Relaxed structures: SrNb6Sn6

One point defect at a time was put into SrNb6Sn6: Sn vacancy (site 2 of 3); Sn vacancy (site 3 of 3); Sr-on-Sn antisite (site 3 of 3). The perfect cell has 26 atoms. Its lattice was held, and the atoms relaxed.

SrNb6Sn6 (P6/mmm), relaxed in OFR2 (VASP):
{"group": "P6/mmm", "cell": {"a": 5.78, "c": 9.636}, "sites": [["Nb", "6i", 0, 0.5, 0.252], ["Sn", "2c", "1/3", "2/3", 0], ["Sn", "2d", "1/3", "2/3", 0.5], ["Sn", "2e", 0, 0, 0.3218], ["Sr", "1a", 0, 0, 0]]}

A neutral Sn vacancy (site 2 of 3) in SrNb6Sn6 (P6/mmm), 26-atom cell, relaxed in r2SCAN (VASP):
{"group": "P-6m2", "cell": {"a": 5.819, "c": 19.424}, "sites": [["Nb", "6n", 0.0003, 0.5001, 0.3748], ["Nb", "6n", 0.001, 0.5005, 0.1205], ["Sn", "1d", "1/3", "2/3", 0.5], ["Sn", "1e", "2/3", "1/3", 0], ["Sn", "1f", "2/3", "1/3", 0.5], ["Sn", "2g", 0, 0, 0.0828], ["Sn", "2g", 0, 0, 0.4035], ["Sn", "2h", "1/3", "2/3", 0.2467], ["Sn", "2i", "2/3", "1/3", 0.2471], ["Sr", "2g", 0, 0, 0.2439]]}

A neutral Sn vacancy (site 2 of 3) in SrNb6Sn6 (P6/mmm), 26-atom cell, relaxed in PBEsol (VASP):
{"group": "P-6m2", "cell": {"a": 5.764, "c": 19.225}, "sites": [["Nb", "6n", 0.0002, 0.5001, 0.3748], ["Nb", "6n", 0.0032, 0.5016, 0.1208], ["Sn", "1d", "1/3", "2/3", 0.5], ["Sn", "1e", "2/3", "1/3", 0], ["Sn", "1f", "2/3", "1/3", 0.5], ["Sn", "2g", 0, 0, 0.0838], ["Sn", "2g", 0, 0, 0.4057], ["Sn", "2h", "1/3", "2/3", 0.2472], ["Sn", "2i", "2/3", "1/3", 0.2472], ["Sr", "2g", 0, 0, 0.2452]]}

A neutral Sn vacancy (site 2 of 3) in SrNb6Sn6 (P6/mmm), 26-atom cell, relaxed in OFR2 (VASP):
{"group": "P-6m2", "cell": {"a": 5.78, "c": 19.272}, "sites": [["Nb", "6n", 0.0003, 0.5001, 0.3747], ["Nb", "6n", 0.002, 0.501, 0.1205], ["Sn", "1d", "1/3", "2/3", 0.5], ["Sn", "1e", "2/3", "1/3", 0], ["Sn", "1f", "2/3", "1/3", 0.5], ["Sn", "2g", 0, 0, 0.082], ["Sn", "2g", 0, 0, 0.4043], ["Sn", "2h", "1/3", "2/3", 0.2467], ["Sn", "2i", "2/3", "1/3", 0.247], ["Sr", "2g", 0, 0, 0.2439]]}

A neutral Sn vacancy (site 3 of 3) in SrNb6Sn6 (P6/mmm), 26-atom cell, relaxed in r2SCAN (VASP):
{"group": "P6mm", "cell": {"a": 5.819, "c": 19.424}, "sites": [["Nb", "3c", 0, 0.5, 0.1224], ["Nb", "3c", 0, 0.5, 0.3712], ["Nb", "3c", 0, 0.5, 0.6255], ["Nb", "3c", 0, 0.5, 0.8736], ["Sn", "1a", 0, 0, 0.3454], ["Sn", "1a", 0, 0, 0.6576], ["Sn", "1a", 0, 0, 0.8519], ["Sn", "2b", "1/3", "2/3", 0.2471], ["Sn", "2b", "1/3", "2/3", 0.4986], ["Sn", "2b", "1/3", "2/3", 0.75], ["Sn", "2b", "1/3", "2/3", 0.9981], ["Sr", "1a", 0, 0, 0.0177], ["Sr", "1a", 0, 0, 0.5009]]}

A neutral Sn vacancy (site 3 of 3) in SrNb6Sn6 (P6/mmm), 26-atom cell, relaxed in PBEsol (VASP):
{"group": "P6mm", "cell": {"a": 5.764, "c": 19.225}, "sites": [["Nb", "3c", 0, 0.5, 0.1225], ["Nb", "3c", 0, 0.5, 0.3715], ["Nb", "3c", 0, 0.5, 0.6254], ["Nb", "3c", 0, 0.5, 0.8736], ["Sn", "1a", 0, 0, 0.3446], ["Sn", "1a", 0, 0, 0.6587], ["Sn", "1a", 0, 0, 0.8507], ["Sn", "2b", "1/3", "2/3", 0.2472], ["Sn", "2b", "1/3", "2/3", 0.4987], ["Sn", "2b", "1/3", "2/3", 0.7499], ["Sn", "2b", "1/3", "2/3", 0.998], ["Sr", "1a", 0, 0, 0.0174], ["Sr", "1a", 0, 0, 0.501]]}

A neutral Sn vacancy (site 3 of 3) in SrNb6Sn6 (P6/mmm), 26-atom cell, relaxed in OFR2 (VASP):
{"group": "P6mm", "cell": {"a": 5.78, "c": 19.272}, "sites": [["Nb", "3c", 0, 0.5, 0.1224], ["Nb", "3c", 0, 0.5, 0.3713], ["Nb", "3c", 0, 0.5, 0.6255], ["Nb", "3c", 0, 0.5, 0.8736], ["Sn", "1a", 0, 0, 0.345], ["Sn", "1a", 0, 0, 0.6584], ["Sn", "1a", 0, 0, 0.8511], ["Sn", "2b", "1/3", "2/3", 0.247], ["Sn", "2b", "1/3", "2/3", 0.4987], ["Sn", "2b", "1/3", "2/3", 0.75], ["Sn", "2b", "1/3", "2/3", 0.998], ["Sr", "1a", 0, 0, 0.0176], ["Sr", "1a", 0, 0, 0.5011]]}

A neutral Sr-on-Sn antisite (site 3 of 3) in SrNb6Sn6 (P6/mmm), 26-atom cell, relaxed in r2SCAN (VASP):
{"group": "P6mm", "cell": {"a": 5.819, "c": 19.424}, "sites": [["Nb", "3c", 0, 0.5, 0.1172], ["Nb", "3c", 0, 0.5, 0.3698], ["Nb", "3c", 0, 0.5, 0.624], ["Nb", "3c", 0, 0.5, 0.8702], ["Sn", "1a", 0, 0, 0.3639], ["Sn", "1a", 0, 0, 0.6722], ["Sn", "1a", 0, 0, 0.8326], ["Sn", "2b", "1/3", "2/3", 0.2433], ["Sn", "2b", "1/3", "2/3", 0.4982], ["Sn", "2b", "1/3", "2/3", 0.7474], ["Sn", "2b", "1/3", "2/3", 0.9922], ["Sr", "1a", 0, 0, 0.0025], ["Sr", "1a", 0, 0, 0.2085], ["Sr", "1a", 0, 0, 0.5144]]}

A neutral Sr-on-Sn antisite (site 3 of 3) in SrNb6Sn6 (P6/mmm), 26-atom cell, relaxed in PBEsol (VASP):
{"group": "P6mm", "cell": {"a": 5.764, "c": 19.225}, "sites": [["Nb", "3c", 0, 0.5, 0.1175], ["Nb", "3c", 0, 0.5, 0.3699], ["Nb", "3c", 0, 0.5, 0.6237], ["Nb", "3c", 0, 0.5, 0.8704], ["Sn", "1a", 0, 0, 0.3631], ["Sn", "1a", 0, 0, 0.6719], ["Sn", "1a", 0, 0, 0.8335], ["Sn", "2b", "1/3", "2/3", 0.2435], ["Sn", "2b", "1/3", "2/3", 0.4977], ["Sn", "2b", "1/3", "2/3", 0.7473], ["Sn", "2b", "1/3", "2/3", 0.9927], ["Sr", "1a", 0, 0, 0.0034], ["Sr", "1a", 0, 0, 0.2075], ["Sr", "1a", 0, 0, 0.5139]]}

A neutral Sr-on-Sn antisite (site 3 of 3) in SrNb6Sn6 (P6/mmm), 26-atom cell, relaxed in OFR2 (VASP):
{"group": "P6mm", "cell": {"a": 5.78, "c": 19.272}, "sites": [["Nb", "3c", 0, 0.5, 0.1173], ["Nb", "3c", 0, 0.5, 0.3699], ["Nb", "3c", 0, 0.5, 0.6238], ["Nb", "3c", 0, 0.5, 0.8703], ["Sn", "1a", 0, 0, 0.3639], ["Sn", "1a", 0, 0, 0.6727], ["Sn", "1a", 0, 0, 0.8322], ["Sn", "2b", "1/3", "2/3", 0.2434], ["Sn", "2b", "1/3", "2/3", 0.498], ["Sn", "2b", "1/3", "2/3", 0.7473], ["Sn", "2b", "1/3", "2/3", 0.9923], ["Sr", "1a", 0, 0, 0.0024], ["Sr", "1a", 0, 0, 0.2083], ["Sr", "1a", 0, 0, 0.5146]]}
